Relaxed structures: Pm-3m BaSnO3(110) on I4/m Ba2CaWO6(112)

2 cells of BaSnO3(110) on 1 of Ba2CaWO6(112), with [1-10] along [11-1]; the film is strained by +1.6% and +1.6% in the plane and −0.8% along its normal. The learned potential PET-MAD placed the film on the substrate, for up to three pairs of terminations. DFT then relaxed up to 6 Å on each side of the interface, with the rest of the substrate held and the rest of the film rigid, and the same atoms of each slab alone.

The interface (28 Ba, 7 Ca, 84 O, 14 Sn and 7 W atoms), relaxed in r2SCAN+rVV10:
140
Lattice="5.9258 0 0 0 8.3789 0 0 0 53.76" pbc="T T F"
O 2.257 8.37 6.718
O 4.606 4.196 6.766
Ca 0.295 8.373 7.646
Ba 3.056 2.011 7.745
Ba 3.057 6.352 7.751
O 0.136 2.302 7.899
O 0.151 6.066 7.918
W 5.855 4.183 8.067
O 1.758 4.173 8.679
O 4.311 8.374 9.374
O 1.525 0.033 9.538
O 4.895 4.179 9.585
O 3.018 1.917 10.814
Ca 2.935 4.186 10.765
O 2.953 6.454 10.758
W 2.965 8.373 10.75
Ba 5.922 1.959 10.881
Ba 0.003 6.404 10.883
O 1.609 0 12.155
O 4.326 8.325 12.155
O 1.363 4.189 12.402
O 4.572 4.244 12.402
O 5.892 2.269 13.722
Ca 0.004 0 13.76
Ba 2.967 2.095 13.76
W 0.004 4.189 13.76
O 0.042 6.11 13.798
Ba 2.967 6.284 13.76
O 1.362 4.135 15.118
O 4.571 4.189 15.118
O 4.325 0 15.365
O 1.608 0.054 15.365
W 2.966 0 16.723
Ba 0.003 2.095 16.723
Ca 2.966 4.189 16.723
Ba 0.003 6.284 16.723
O 2.928 6.458 16.685
O 3.004 1.921 16.761
O 1.607 0 18.081
O 4.324 8.325 18.081
O 1.361 4.189 18.328
O 4.57 4.244 18.328
O 5.89 2.269 19.648
Ca 0.002 0 19.686
Ba 2.965 2.095 19.686
W 0.002 4.189 19.686
O 0.04 6.11 19.724
Ba 2.965 6.284 19.686
O 1.36 4.135 21.044
O 4.569 4.189 21.044
O 4.323 0 21.291
O 1.606 0.054 21.291
Ba 0 2.074 22.635
Ba 0.003 6.309 22.634
O 2.917 6.455 22.602
W 2.964 0.001 22.652
O 3.011 1.924 22.676
Ca 2.965 4.19 22.666
O 1.594 0.011 23.983
O 4.332 8.318 23.984
O 1.345 4.175 24.287
O 4.589 4.239 24.281
Ca 0.001 0 25.619
O 5.887 2.298 25.629
W 0.001 4.194 25.6
Ba 2.964 2.019 25.671
O 0.037 6.085 25.665
Ba 2.965 6.362 25.672
O 1.437 4.16 27.023
O 4.485 4.202 27.019
O 1.559 0.027 27.143
O 4.37 8.367 27.145
Ba 5.925 2.046 28.525
O 2.985 2.15 28.524
Sn 2.963 4.19 28.538
O 2.942 6.231 28.51
Ba 5.924 6.335 28.527
Sn 2.963 0.003 28.558
O 1.485 0.006 30.006
O 1.468 4.184 29.962
O 4.462 4.205 29.959
O 4.44 8.37 30.007
Sn 0 0.001 31.437
Ba 2.963 2.1 31.428
O 5.92 2.097 31.42
Sn 0 4.191 31.413
O 0.006 6.285 31.425
Ba 2.962 6.28 31.428
O 1.482 0.002 32.867
O 4.444 0.002 32.867
O 1.482 4.191 32.867
O 4.444 4.191 32.867
Sn 2.963 0.002 34.312
Ba 0 2.096 34.312
O 2.963 2.096 34.312
Sn 2.963 4.191 34.312
Ba 0 6.286 34.312
O 2.963 6.286 34.312
O 1.482 0.002 35.758
O 4.444 0.002 35.758
O 1.482 4.191 35.758
O 4.444 4.191 35.758
Sn 0 0.002 37.204
O 0 2.096 37.204
Ba 2.963 2.096 37.204
Sn 0 4.191 37.204
O 0 6.286 37.204
Ba 2.963 6.286 37.204
O 1.482 0.002 38.65
O 4.444 0.002 38.65
O 1.482 4.191 38.65
O 4.444 4.191 38.65
Sn 2.963 0.002 40.095
Ba 0 2.096 40.095
O 2.963 2.096 40.095
Sn 2.963 4.191 40.095
Ba 0 6.286 40.095
O 2.963 6.286 40.095
O 1.482 0.002 41.541
O 4.444 0.002 41.541
O 1.482 4.191 41.541
O 4.444 4.191 41.541
Ba 2.933 2.093 42.946
Ba 2.933 6.283 42.946
Sn 5.917 0.001 42.997
O 0.019 2.097 43.005
Sn 5.917 4.19 42.997
O 0.019 6.286 43.005
O 4.296 0.001 44.235
O 4.296 4.191 44.235
O 1.303 0 44.647
O 1.303 4.189 44.647
Sn 3.014 0.001 45.792
O 2.689 2.094 45.847
Sn 3.014 4.19 45.792
O 2.689 6.284 45.847
Ba 5.749 2.095 46.03
Ba 5.749 6.285 46.03
O 4.514 -0.001 47.037
O 4.514 4.189 47.037

The strained slab of Pm-3m BaSnO3(110) alone (14 Ba, 42 O and 14 Sn atoms), relaxed in r2SCAN+rVV10:
70
Lattice="5.9258 0 0 0 8.3789 0 0 0 33.6" pbc="T T F"
O 4.509 0.003 6.969
O 4.509 4.192 6.969
Ba 5.761 2.098 7.96
Ba 5.761 6.287 7.96
Sn 3.022 0.003 8.214
O 2.715 2.098 8.172
Sn 3.022 4.192 8.214
O 2.715 6.287 8.172
O 1.32 0.003 9.373
O 1.32 4.192 9.373
O 4.305 0.003 9.771
O 4.305 4.192 9.771
Sn 5.922 0.003 11.004
O 0.019 2.098 11.007
Ba 2.936 2.098 11.05
Sn 5.922 4.193 11.004
O 0.019 6.287 11.008
Ba 2.936 6.287 11.05
O 1.482 0.004 12.463
O 4.445 0.004 12.463
O 1.482 4.193 12.463
O 4.445 4.193 12.463
Sn 2.964 0.004 13.909
Ba 0.001 2.098 13.909
O 2.964 2.098 13.909
Sn 2.964 4.193 13.909
Ba 0.001 6.288 13.909
O 2.964 6.288 13.909
O 1.482 0.004 15.354
O 4.445 0.004 15.354
O 1.482 4.193 15.354
O 4.445 4.193 15.354
Sn 0.001 0.004 16.8
O 0.001 2.098 16.8
Ba 2.964 2.098 16.8
Sn 0.001 4.193 16.8
O 0.001 6.288 16.8
Ba 2.964 6.288 16.8
O 1.482 0.004 18.246
O 4.445 0.004 18.246
O 1.482 4.193 18.246
O 4.445 4.193 18.246
Sn 2.964 0.004 19.692
Ba 0.001 2.098 19.692
O 2.964 2.098 19.692
Sn 2.964 4.193 19.692
Ba 0.001 6.288 19.692
O 2.964 6.288 19.692
O 1.482 0.004 21.137
O 4.445 0.004 21.137
O 1.482 4.193 21.137
O 4.445 4.193 21.137
Ba 2.933 2.095 22.543
Ba 2.933 6.285 22.543
Sn 5.918 0.003 22.593
O 0.019 2.098 22.602
Sn 5.918 4.192 22.593
O 0.019 6.288 22.602
O 4.297 0.003 23.831
O 4.297 4.192 23.831
O 1.304 0.002 24.243
O 1.304 4.191 24.243
Sn 3.015 0.002 25.389
O 2.689 2.096 25.443
Sn 3.015 4.192 25.389
O 2.689 6.285 25.443
Ba 5.749 2.097 25.626
Ba 5.749 6.287 25.626
O 4.515 0.001 26.633
O 4.515 4.191 26.633

The interface (28 Ba, 7 Ca, 84 O, 14 Sn and 7 W atoms), relaxed in r2SCAN+rVV10:
140
Lattice="5.9258 0 0 0 8.3789 0 0 0 53.76" pbc="T T F"
O 1.465 4.168 6.591
O 4.47 4.214 6.59
W 0.003 4.184 7.653
O 5.894 2.238 7.843
Ba 2.973 2.39 7.939
Ba 2.961 5.981 7.937
O 0.042 6.133 7.858
Ca 0.005 8.377 7.922
O 1.362 4.155 9.228
O 4.578 4.201 9.226
O 1.643 0.049 9.331
O 4.29 8.356 9.331
Ba 0.008 2.188 10.71
Ba 0.006 6.189 10.713
O 2.92 6.461 10.728
O 3.009 1.911 10.781
Ca 2.969 4.187 10.802
W 2.968 8.374 10.762
O 1.609 0 12.108
O 4.326 8.325 12.107
O 1.363 4.189 12.354
O 4.572 4.244 12.354
Ca 0.004 0 13.712
Ba 2.967 2.095 13.712
O 5.892 2.269 13.674
W 0.004 4.189 13.712
Ba 2.967 6.284 13.712
O 0.042 6.11 13.75
O 1.362 4.135 15.07
O 4.571 4.189 15.07
O 4.325 0 15.317
O 1.608 0.054 15.317
O 2.928 6.458 16.637
W 2.966 0 16.675
O 3.004 1.921 16.713
Ba 0.003 2.095 16.675
Ca 2.966 4.189 16.675
Ba 0.003 6.284 16.675
O 1.607 0 18.033
O 4.324 8.325 18.033
O 1.361 4.189 18.28
O 4.57 4.244 18.28
Ca 0.002 0 19.638
Ba 2.965 2.095 19.638
O 5.89 2.269 19.6
W 0.002 4.189 19.638
Ba 2.965 6.284 19.638
O 0.04 6.11 19.676
O 1.36 4.135 20.996
O 4.569 4.189 20.996
O 4.323 0 21.242
O 1.606 0.054 21.243
Ba 0.012 2.042 22.506
Ba 0.022 6.368 22.501
O 2.876 6.438 22.451
O 3.027 1.904 22.636
Ca 2.994 4.193 22.613
W 2.955 8.349 22.623
O 4.256 8.191 24.02
O 1.568 8.324 23.968
O 4.828 4.7 24.094
O 1.438 4.161 24.417
O 5.516 2.244 24.99
Ba 2.832 6.181 25.316
Ba 2.776 2.065 25.366
W 5.776 3.991 25.6
Ca 5.45 0.171 26.127
O 4.186 4.131 26.444
O 0.62 5.506 26.676
O 0.882 2.813 27.05
O 4.134 6.848 27.27
O 4.141 1.593 27.4
O 0.228 8.334 28.348
Sn 5.584 6.247 28.534
Sn 5.61 2.197 28.624
Ba 2.646 4.19 28.654
Ba 2.749 0.019 28.849
O 5.339 4.237 28.978
O 1.264 6.207 29.942
O 1.248 2.17 30.007
O 4.22 6.485 30.139
O 4.229 1.96 30.178
Ba 5.672 0.011 31.536
Sn 2.69 2.117 31.541
O 2.732 4.208 31.512
Sn 2.691 6.296 31.516
O 2.598 0.015 31.591
Ba 5.646 4.225 31.557
O 1.207 2.113 32.973
O 4.17 2.113 32.973
O 1.207 6.303 32.973
O 4.17 6.303 32.973
Ba 2.689 0.019 34.419
O 5.652 0.019 34.419
Sn 5.652 2.113 34.419
Ba 2.689 4.208 34.419
O 5.652 4.208 34.419
Sn 5.652 6.303 34.419
O 1.207 2.113 35.864
O 4.17 2.113 35.864
O 1.207 6.303 35.864
O 4.17 6.303 35.864
O 2.689 0.019 37.31
Ba 5.652 0.019 37.31
Sn 2.689 2.113 37.31
O 2.689 4.208 37.31
Ba 5.652 4.208 37.31
Sn 2.689 6.303 37.31
O 1.207 2.113 38.756
O 4.17 2.113 38.756
O 1.207 6.303 38.756
O 4.17 6.303 38.756
Ba 2.689 0.019 40.202
O 5.652 0.019 40.202
Sn 5.652 2.113 40.202
Ba 2.689 4.208 40.202
O 5.652 4.208 40.202
Sn 5.652 6.303 40.202
O 1.207 2.113 41.647
O 4.17 2.113 41.647
O 1.207 6.303 41.647
O 4.17 6.303 41.647
O 2.67 0.019 43.112
Ba 5.682 0.016 43.053
Sn 2.698 2.113 43.103
O 2.67 4.208 43.112
Ba 5.682 4.205 43.053
Sn 2.698 6.302 43.103
O 4.319 2.113 44.341
O 4.319 6.302 44.341
O 1.386 2.112 44.753
O 1.386 6.301 44.753
Sn 5.601 2.112 45.898
Sn 5.601 6.302 45.898
O 0 0.016 45.953
O 0 4.206 45.953
Ba 2.866 0.018 46.136
Ba 2.866 4.207 46.136
O 4.101 2.111 47.143
O 4.101 6.301 47.143
